Relaxed crystal structures

Sm2CoGa3 (Pmm2), relaxed in r2SCAN:
{"group": "Pmm2", "cell": {"a": 3.814, "b": 4.279, "c": 7.508}, "sites": [["Sm", "1a", 0, 0, 0], ["Sm", "1b", 0, 0.5, 0.4629], ["Co", "1c", 0.5, 0, 0.3004], ["Ga", "1c", 0.5, 0, 0.6278], ["Ga", "1d", 0.5, 0.5, 0.1515], ["Ga", "1d", 0.5, 0.5, 0.8103]]}

Sm2CuIn3 (Pmm2), relaxed in r2SCAN:
{"group": "Pmm2", "cell": {"a": 3.75, "b": 4.744, "c": 8.267}, "sites": [["Sm", "1a", 0, 0, 0], ["Sm", "1b", 0, 0.5, 0.4832], ["Cu", "1c", 0.5, 0, 0.3167], ["In", "1c", 0.5, 0, 0.6356], ["In", "1d", 0.5, 0.5, 0.1724], ["In", "1d", 0.5, 0.5, 0.8255]]}

Sm2AgIn3 (P3m1), relaxed in r2SCAN:
{"group": "P3m1", "cell": {"a": 4.828, "c": 7.643}, "sites": [["Sm", "1a", 0, 0, 0.245], ["Sm", "1a", 0, 0, 0.7766], ["Ag", "1b", "1/3", "2/3", 0.0565], ["In", "1b", "1/3", "2/3", 0.4583], ["In", "1c", "2/3", "1/3", 0.5665], ["In", "1c", "2/3", "1/3", 0.989]]}

Sm2Rh3Ga (R-3m), relaxed in r2SCAN:
{"group": "R-3m", "cell": {"a": 5.639, "c": 11.876}, "sites": [["Sm", "6c", 0, 0, 0.3697], ["Rh", "9d", 0.5, 0, 0.5], ["Ga", "3a", 0, 0, 0]]}

Sm2Mg3Zn (R-3m), relaxed in r2SCAN:
{"group": "R-3m", "cell": {"a": 5.927, "c": 14.454}, "sites": [["Sm", "6c", 0, 0, 0.3734], ["Mg", "9d", 0.5, 0, 0.5], ["Zn", "3a", 0, 0, 0]]}

Sm2Mg3Cd (R-3m), relaxed in r2SCAN:
{"group": "R-3m", "cell": {"a": 6.015, "c": 14.717}, "sites": [["Sm", "6c", 0, 0, 0.3745], ["Mg", "9d", 0.5, 0, 0.5], ["Cd", "3a", 0, 0, 0]]}

Sm2Mg3Tl (R-3m), relaxed in r2SCAN:
{"group": "R-3m", "cell": {"a": 5.955, "c": 15.161}, "sites": [["Sm", "6c", 0, 0, 0.3709], ["Mg", "9d", 0.5, 0, 0.5], ["Tl", "3a", 0, 0, 0]]}

Sm2Mg3In (R-3m), relaxed in r2SCAN:
{"group": "R-3m", "cell": {"a": 5.951, "c": 15.163}, "sites": [["Sm", "6c", 0, 0, 0.3702], ["Mg", "9d", 0.5, 0, 0.5], ["In", "3a", 0, 0, 0]]}

Sm2Mg3Hg (R-3m), relaxed in r2SCAN:
{"group": "R-3m", "cell": {"a": 5.97, "c": 14.619}, "sites": [["Sm", "6c", 0, 0, 0.3739], ["Mg", "9d", 0.5, 0, 0.5], ["Hg", "3a", 0, 0, 0]]}

Sm2Mg3Cd (P-3m1), relaxed in r2SCAN:
{"group": "P-3m1", "cell": {"a": 5.208, "c": 6.612}, "sites": [["Cd", "1a", 0, 0, 0], ["Sm", "2d", "1/3", "2/3", 0.1809], ["Mg", "2d", "1/3", "2/3", 0.6574], ["Mg", "1b", 0, 0, 0.5]]}

Sm2Mg3Cd (P4/mmm), relaxed in r2SCAN:
{"group": "P4/mmm", "cell": {"a": 3.732, "c": 11.373}, "sites": [["Cd", "1a", 0, 0, 0], ["Sm", "2h", 0.5, 0.5, 0.1678], ["Mg", "2g", 0, 0, 0.3539], ["Mg", "1d", 0.5, 0.5, 0.5]]}
